Relaxed surfaces of MgGaPd4Li4 (Cmmm)

Miller indices refer to the conventional cell with roughly a = 4.3 Å, b = 16.2 Å, c = 4.3 Å. A slab's termination, or an adsorbate's site, needn't be the most stable one. Unless it was free, the lattice is the bulk crystal's, which may come from another functional.

A (010) slab (1 Ga, 4 Li, 1 Mg and 4 Pd atoms), relaxed in RPBE:
10
Lattice="4.3467 0 0 0 4.348 0 0 0 20.6354" pbc="T T F"
Li 0 0 7.158
Li 2.173 2.174 7.174
Pd 2.173 0 8.708
Pd 0 2.174 8.709
Mg 0 0 10.318
Ga 2.173 2.174 10.318
Pd 2.173 0 11.927
Pd 0 2.174 11.927
Li 0 0 13.477
Li 2.173 2.174 13.461

A (010) slab with H added as an adsorbate (2 Ga, 1 H, 8 Li, 2 Mg and 8 Pd atoms), relaxed in RPBE with the first 12 atoms held:
21
Lattice="4.3467 4.348 0 -4.3467 4.348 0 0 0 20.6354" pbc="T T F"
Li 0 0 5.908
Li -2.173 2.174 5.924
Li 2.173 2.174 5.924
Li 0 4.348 5.908
Pd 0 2.174 7.459
Pd -2.173 4.348 7.458
Pd 2.173 4.348 7.458
Pd 0 6.522 7.459
Mg 0 0 9.068
Ga -2.173 2.174 9.068
Ga 2.173 2.174 9.068
Mg 0 4.348 9.068
Pd 0 2.174 10.629
Pd 0 6.522 10.629
Pd 2.173 4.348 10.705
Pd -2.173 4.348 10.752
Li -2.173 2.201 12.2
Li -4.324 4.348 12.219
Li -0.023 4.348 12.219
Li -2.173 6.496 12.2
H -2.173 4.348 12.505

A (010) slab with H added as an adsorbate (2 Ga, 1 H, 8 Li, 2 Mg and 8 Pd atoms), relaxed in RPBE with the first 12 atoms held:
21
Lattice="4.3467 4.348 0 -4.3467 4.348 0 0 0 20.6354" pbc="T T F"
Li 0 0 5.908
Li -2.173 2.174 5.924
Li 2.173 2.174 5.924
Li 0 4.348 5.908
Pd 0 2.174 7.459
Pd -2.173 4.348 7.458
Pd 2.173 4.348 7.458
Pd 0 6.522 7.459
Mg 0 0 9.068
Ga -2.173 2.174 9.068
Ga 2.173 2.174 9.068
Mg 0 4.348 9.068
Pd -0.018 2.158 10.742
Pd -2.189 4.33 10.742
Pd 2.153 4.359 10.654
Pd 0.011 6.502 10.654
H 1.065 1.065 11.725
Li 2.262 2.262 12.213
Li 0.022 4.37 12.224
Li 2.14 6.488 12.221
Li 4.221 4.222 12.255

A (010) slab with CO added as an adsorbate (1 C, 2 Ga, 8 Li, 2 Mg, 1 O and 8 Pd atoms), relaxed in RPBE with the first 12 atoms held:
22
Lattice="4.3467 4.348 0 -4.3467 4.348 0 0 0 20.6354" pbc="T T F"
Li 0 0 5.908
Li -2.173 2.174 5.924
Li 2.173 2.174 5.924
Li 0 4.348 5.908
Pd 0 2.174 7.459
Pd -2.173 4.348 7.458
Pd 2.173 4.348 7.458
Pd 0 6.522 7.459
Mg 0 0 9.068
Ga -2.173 2.174 9.068
Ga 2.173 2.174 9.068
Mg 0 4.348 9.068
Pd -0.008 2.181 10.592
Pd 2.176 4.341 10.709
Pd 0.018 6.51 10.672
Pd -2.147 4.304 10.817
Li -0.016 0.047 12.286
Li 2.133 2.162 12.268
Li -2.117 2.128 12.363
Li 0.062 4.271 12.361
C -2.193 4.399 12.874
O -1.527 3.679 13.639

A (010) slab with CO added as an adsorbate (1 C, 2 Ga, 8 Li, 2 Mg, 1 O and 8 Pd atoms), relaxed in RPBE with the first 12 atoms held:
22
Lattice="4.3467 4.348 0 -4.3467 4.348 0 0 0 20.6354" pbc="T T F"
Li 0 0 5.908
Li -2.173 2.174 5.924
Li 2.173 2.174 5.924
Li 0 4.348 5.908
Pd 0 2.174 7.459
Pd -2.173 4.348 7.458
Pd 2.173 4.348 7.458
Pd 0 6.522 7.459
Mg 0 0 9.068
Ga -2.173 2.174 9.068
Ga 2.173 2.174 9.068
Mg 0 4.348 9.068
Pd -0.008 2.198 10.631
Pd -0.008 6.498 10.631
Pd 2.182 4.348 10.695
Pd -2.107 4.348 10.859
Li 2.178 2.263 12.246
Li 2.178 6.433 12.246
Li -4.325 4.348 12.291
Li 0.063 4.348 12.395
C -2.271 4.348 12.91
O -1.407 4.348 13.783

A (010) slab with CO added as an adsorbate (1 C, 2 Ga, 8 Li, 2 Mg, 1 O and 8 Pd atoms), relaxed in RPBE with the first 12 atoms held:
22
Lattice="4.3467 4.348 0 -4.3467 4.348 0 0 0 20.6354" pbc="T T F"
Li 0 0 5.908
Li -2.173 2.174 5.924
Li 2.173 2.174 5.924
Li 0 4.348 5.908
Pd 0 2.174 7.459
Pd -2.173 4.348 7.458
Pd 2.173 4.348 7.458
Pd 0 6.522 7.459
Mg 0 0 9.068
Ga -2.173 2.174 9.068
Ga 2.173 2.174 9.068
Mg 0 4.348 9.068
Pd 0 2.174 10.613
Pd 2.173 4.348 10.644
Pd 0 6.522 10.613
Pd -2.173 4.348 10.994
Li 2.173 2.28 12.183
Li 0.13 4.348 12.212
Li 4.217 4.348 12.212
Li 2.173 6.416 12.183
C -2.173 4.348 12.939
O -2.173 4.348 14.138
